Relaxed structures: Pnnm FeSe2(010) on P3221 SiO2(10-10)

3 cells of FeSe2(010) on 2 of SiO2(10-10), with [100] along [1-210]; the film is strained by +2.2% and +0.5% in the plane and −0.3% along its normal. The learned potential PET-MAD placed the film on the substrate, for up to three pairs of terminations. DFT then relaxed up to 6 Å on each side of the interface, with the rest of the substrate held and the rest of the film rigid, and the same atoms of each slab alone.

The interface (24 Fe, 60 O, 48 Se and 30 Si atoms), relaxed in r2SCAN+rVV10:
162
Lattice="4.874 0 0 0 10.7655 0 0 0 57.6" pbc="T T F"
O 0.984 3.945 7.265
O 0.984 9.328 7.265
O 2.753 0.761 7.503
O 2.753 6.143 7.503
Si 1.468 5.165 8.054
Si 1.468 10.547 8.054
Si 3.839 1.584 8.272
Si 3.839 6.967 8.272
O 0.406 1.032 8.361
O 0.406 6.415 8.361
O 3.558 2.802 9.216
O 3.558 8.185 9.216
O 1.97 4.863 9.619
O 1.97 10.246 9.619
Si 2.636 3.586 10.314
Si 2.636 8.969 10.314
O 1.626 2.47 10.889
O 1.626 7.852 10.889
O 3.572 4.16 11.5
O 3.572 9.543 11.5
O 4.532 1.18 12.023
O 4.532 6.563 12.023
Si 1.129 1.802 12.268
Si 1.129 7.185 12.268
Si 3.569 0 12.569
Si 3.569 5.383 12.569
O 2.092 0.604 12.795
O 2.092 5.987 12.795
O 1.107 2.984 13.363
O 1.107 8.367 13.363
O 4.112 4.779 13.961
O 4.112 10.161 13.961
Si 0.173 3.588 14.53
Si 0.173 8.971 14.53
O 4.112 2.398 15.098
O 4.112 7.781 15.098
O 1.107 4.193 15.696
O 1.107 9.575 15.696
O 2.092 1.19 16.264
O 2.092 6.573 16.264
Si 3.569 1.794 16.49
Si 3.569 7.177 16.49
Si 1.132 0 16.79
Si 1.132 5.383 16.79
O 4.529 0.604 17.016
O 4.529 5.987 17.016
O 3.544 2.984 17.584
O 3.544 8.367 17.584
O 1.675 4.779 18.182
O 1.675 10.161 18.182
Si 2.61 3.588 18.751
Si 2.61 8.971 18.751
O 1.675 2.398 19.319
O 1.675 7.781 19.319
O 3.544 4.193 19.917
O 3.544 9.575 19.917
O 4.529 1.19 20.485
O 4.529 6.573 20.485
Si 1.132 1.794 20.711
Si 1.132 7.177 20.711
Si 3.569 0 21.011
Si 3.569 5.383 21.011
O 2.092 0.604 21.237
O 2.092 5.987 21.237
O 1.107 2.984 21.805
O 1.107 8.367 21.805
O 4.091 4.741 22.4
O 4.147 10.203 22.403
Si 0.128 3.526 22.968
Si 0.174 8.988 22.967
O 4.05 7.807 23.415
O 4.084 2.34 23.579
O 1.075 4.087 24.14
O 1.024 9.54 24.228
O 1.975 6.558 24.312
Si 3.437 7.109 24.718
O 2.191 1.041 24.846
Si 3.601 1.792 25.031
Si 1.073 5.426 25.034
O 4.434 5.945 25.232
Si 1.152 10.695 25.366
O 4.627 0.683 25.614
O 3.283 8.201 25.897
O 3.464 3.053 26.038
O 1.787 5.079 26.421
O 1.612 9.986 26.772
Si 2.538 3.836 27.119
Si 2.332 8.56 27.149
O 1.403 7.446 27.748
O 1.516 2.952 27.917
Se 3.999 4.939 28.66
Se 4.029 1.459 28.844
Se 3.928 8.805 28.881
Fe 0.577 7.006 29.497
Fe 0.544 3.259 29.582
Fe 0.469 10.524 29.691
Se 1.932 5.137 30.201
Se 1.971 1.492 30.323
Se 1.874 8.737 30.366
Se 4.373 6.882 31.625
Se 4.371 3.312 31.658
Se 4.363 10.505 31.731
Fe 2.983 1.517 32.444
Fe 2.98 5.112 32.375
Fe 2.971 8.685 32.424
Se 1.573 3.322 33.147
Se 1.575 6.888 33.144
Se 1.592 10.491 33.191
Se 4.017 1.515 34.534
Se 4.017 5.103 34.534
Se 4.017 8.692 34.534
Fe 0.54 3.313 35.278
Fe 0.54 6.902 35.278
Fe 0.54 10.49 35.278
Se 1.94 1.527 36.022
Se 1.94 5.116 36.022
Se 1.94 8.704 36.022
Se 4.378 3.32 37.397
Se 4.378 6.908 37.397
Se 4.378 10.497 37.397
Fe 2.979 1.519 38.141
Fe 2.979 5.108 38.141
Fe 2.979 8.696 38.141
Se 1.582 3.309 38.885
Se 1.582 6.898 38.885
Se 1.582 10.486 38.885
Se 4.017 1.515 40.261
Se 4.017 5.103 40.261
Se 4.017 8.692 40.261
Fe 0.54 3.313 41.004
Fe 0.54 6.902 41.004
Fe 0.54 10.49 41.004
Se 1.94 1.527 41.749
Se 1.94 5.116 41.749
Se 1.94 8.704 41.749
Se 4.378 3.32 43.123
Se 4.378 6.908 43.123
Se 4.378 10.497 43.123
Fe 2.979 1.519 43.868
Fe 2.979 5.108 43.868
Fe 2.979 8.696 43.868
Se 1.582 3.309 44.611
Se 1.582 6.898 44.611
Se 1.582 10.486 44.611
Se 4.022 1.517 45.981
Se 4.022 5.105 45.981
Se 4.022 8.694 45.981
Fe 0.547 3.31 46.724
Fe 0.547 6.898 46.724
Fe 0.547 10.487 46.724
Se 1.925 1.518 47.465
Se 1.925 5.106 47.465
Se 1.925 8.695 47.465
Se 4.378 3.31 48.906
Se 4.378 6.899 48.906
Se 4.378 10.487 48.906
Fe 2.88 1.515 49.47
Fe 2.88 5.104 49.47
Fe 2.88 8.692 49.47
Se 1.619 3.311 50.342
Se 1.619 6.899 50.342
Se 1.619 10.488 50.342

The strained slab of Pnnm FeSe2(010) alone (24 Fe and 48 Se atoms), relaxed in r2SCAN+rVV10:
72
Lattice="4.874 0 0 0 10.7655 0 0 0 34.56" pbc="T T F"
Se 4.086 1.502 6.516
Se 4.086 5.091 6.516
Se 4.086 8.68 6.516
Fe 0.467 3.297 7.372
Fe 0.467 6.885 7.371
Fe 0.467 10.474 7.372
Se 1.941 1.503 7.959
Se 1.941 5.091 7.959
Se 1.941 8.68 7.959
Se 4.369 3.297 9.394
Se 4.369 6.885 9.393
Se 4.369 10.474 9.394
Fe 2.991 1.502 10.12
Fe 2.991 5.091 10.12
Fe 2.991 8.679 10.12
Se 1.595 3.297 10.871
Se 1.595 6.886 10.871
Se 1.595 10.474 10.871
Se 4.025 1.501 12.243
Se 4.025 5.089 12.243
Se 4.025 8.678 12.243
Fe 0.549 3.299 12.987
Fe 0.549 6.888 12.987
Fe 0.549 10.476 12.987
Se 1.948 1.513 13.731
Se 1.948 5.102 13.731
Se 1.948 8.69 13.731
Se 4.387 3.306 15.106
Se 4.387 6.894 15.106
Se 4.387 10.483 15.106
Fe 2.987 1.505 15.85
Fe 2.987 5.094 15.85
Fe 2.987 8.682 15.85
Se 1.59 3.295 16.594
Se 1.59 6.884 16.594
Se 1.59 10.472 16.594
Se 4.025 1.501 17.969
Se 4.025 5.089 17.969
Se 4.025 8.678 17.969
Fe 0.549 3.299 18.713
Fe 0.549 6.888 18.713
Fe 0.549 10.476 18.713
Se 1.948 1.513 19.458
Se 1.948 5.102 19.458
Se 1.948 8.69 19.458
Se 4.387 3.306 20.832
Se 4.387 6.894 20.832
Se 4.387 10.483 20.832
Fe 2.987 1.505 21.576
Fe 2.987 5.094 21.576
Fe 2.987 8.682 21.576
Se 1.59 3.295 22.32
Se 1.59 6.884 22.32
Se 1.59 10.472 22.32
Se 4.03 1.503 23.689
Se 4.03 5.091 23.689
Se 4.03 8.68 23.689
Fe 0.555 3.296 24.433
Fe 0.555 6.884 24.433
Fe 0.555 10.473 24.433
Se 1.934 1.504 25.173
Se 1.934 5.092 25.173
Se 1.934 8.681 25.173
Se 4.386 3.296 26.614
Se 4.386 6.885 26.614
Se 4.386 10.473 26.614
Fe 2.889 1.501 27.179
Fe 2.889 5.09 27.179
Fe 2.889 8.678 27.179
Se 1.627 3.297 28.051
Se 1.627 6.885 28.051
Se 1.627 10.474 28.051

The interface (24 Fe, 60 O, 48 Se and 30 Si atoms), relaxed in r2SCAN+rVV10:
162
Lattice="4.874 0 0 0 10.7655 0 0 0 57.6" pbc="T T F"
O 4.473 4.505 6.834
O 4.473 9.888 6.834
Si 4.843 3.753 8.085
Si 4.843 9.136 8.085
O 4.135 2.419 8.627
O 4.135 7.802 8.627
O 1.075 4.196 9.181
O 1.075 9.578 9.181
O 2.128 1.178 9.771
O 2.128 6.56 9.771
Si 3.595 1.794 10.017
Si 3.595 7.177 10.017
Si 1.16 5.38 10.293
Si 1.16 10.763 10.293
O 4.555 0.599 10.523
O 4.555 5.982 10.523
O 3.562 2.972 11.119
O 3.562 8.355 11.119
O 1.696 4.76 11.676
O 1.696 10.143 11.676
Si 2.619 3.579 12.28
Si 2.619 8.961 12.28
O 1.676 2.396 12.844
O 1.676 7.778 12.844
O 3.544 4.193 13.444
O 3.544 9.575 13.444
O 4.529 1.19 14.013
O 4.529 6.573 14.013
Si 1.132 1.794 14.239
Si 1.132 7.177 14.239
Si 3.569 0 14.539
Si 3.569 5.383 14.539
O 2.092 0.604 14.765
O 2.092 5.987 14.765
O 1.107 2.984 15.333
O 1.107 8.367 15.333
O 4.112 4.779 15.931
O 4.112 10.161 15.931
Si 0.173 3.588 16.499
Si 0.173 8.971 16.499
O 4.112 2.398 17.067
O 4.112 7.781 17.067
O 1.107 4.193 17.665
O 1.107 9.575 17.665
O 2.092 1.19 18.234
O 2.092 6.573 18.234
Si 3.569 1.794 18.46
Si 3.569 7.177 18.46
Si 1.132 0 18.76
Si 1.132 5.383 18.76
O 4.529 0.604 18.986
O 4.529 5.987 18.986
O 3.544 2.984 19.554
O 3.544 8.367 19.554
O 1.675 4.779 20.152
O 1.675 10.161 20.152
Si 2.61 3.588 20.72
Si 2.61 8.971 20.72
O 1.675 2.398 21.288
O 1.675 7.781 21.288
O 3.544 4.193 21.886
O 3.544 9.575 21.886
O 4.529 1.19 22.455
O 4.529 6.573 22.455
Si 1.132 1.794 22.681
Si 1.132 7.177 22.681
Si 3.565 5.392 22.968
Si 3.58 10.758 22.989
O 2.102 0.607 23.213
O 2.083 5.975 23.188
O 1.085 2.987 23.772
O 1.102 8.321 23.819
O 4.13 4.838 24.363
O 4.154 10.133 24.361
Si 0.141 3.612 24.916
Si 0.182 8.941 24.991
O 3.998 2.502 25.466
O 4.112 7.804 25.638
O 1.081 4.201 26.093
O 1.2 9.53 26.131
O 1.922 1.32 26.43
Si 3.451 1.789 26.806
O 2.155 6.473 26.776
Si 1.002 0.119 26.985
O 4.303 0.406 26.988
Si 3.559 7.288 27.08
Si 1.079 5.356 27.202
O 4.509 5.993 27.531
O 3.645 2.645 28.125
O 3.506 8.442 28.167
Se 1.662 0.238 29.217
Se 1.528 4.159 29.221
Se 1.462 7.568 29.415
Fe 2.997 2.191 29.899
Fe 2.949 9.24 30.038
Fe 2.887 5.797 30.161
Se 4.339 0.338 30.611
Se 4.3 4.001 30.712
Se 4.366 7.525 30.828
Se 1.928 2.157 32.035
Se 1.944 9.354 32.123
Se 1.907 5.762 32.18
Fe 0.536 0.379 32.799
Fe 0.529 3.955 32.822
Fe 0.535 7.554 32.914
Se 4.001 2.16 33.558
Se 4.019 5.75 33.628
Se 4.016 9.363 33.604
Se 1.574 0.374 34.971
Se 1.574 3.962 34.971
Se 1.574 7.551 34.971
Fe 2.972 2.172 35.715
Fe 2.972 5.76 35.715
Fe 2.972 9.349 35.715
Se 4.371 0.386 36.459
Se 4.371 3.974 36.459
Se 4.371 7.563 36.459
Se 1.936 2.179 37.834
Se 1.936 5.767 37.834
Se 1.936 9.356 37.834
Fe 0.537 0.378 38.578
Fe 0.537 3.967 38.578
Fe 0.537 7.555 38.578
Se 4.014 2.168 39.322
Se 4.014 5.756 39.322
Se 4.014 9.345 39.322
Se 1.574 0.374 40.697
Se 1.574 3.962 40.697
Se 1.574 7.551 40.697
Fe 2.972 2.172 41.441
Fe 2.972 5.76 41.441
Fe 2.972 9.349 41.441
Se 4.371 0.386 42.185
Se 4.371 3.974 42.185
Se 4.371 7.563 42.185
Se 1.936 2.179 43.56
Se 1.936 5.767 43.56
Se 1.936 9.356 43.56
Fe 0.537 0.378 44.304
Fe 0.537 3.967 44.304
Fe 0.537 7.555 44.304
Se 4.014 2.168 45.048
Se 4.014 5.756 45.048
Se 4.014 9.345 45.048
Se 1.579 0.376 46.417
Se 1.579 3.964 46.417
Se 1.579 7.553 46.417
Fe 2.979 2.169 47.161
Fe 2.979 5.757 47.161
Fe 2.979 9.346 47.161
Se 4.357 0.376 47.901
Se 4.357 3.965 47.901
Se 4.357 7.553 47.901
Se 1.936 2.169 49.342
Se 1.936 5.757 49.342
Se 1.936 9.346 49.342
Fe 0.438 0.374 49.907
Fe 0.438 3.962 49.907
Fe 0.438 7.551 49.907
Se 4.05 2.17 50.779
Se 4.05 5.758 50.779
Se 4.05 9.347 50.779
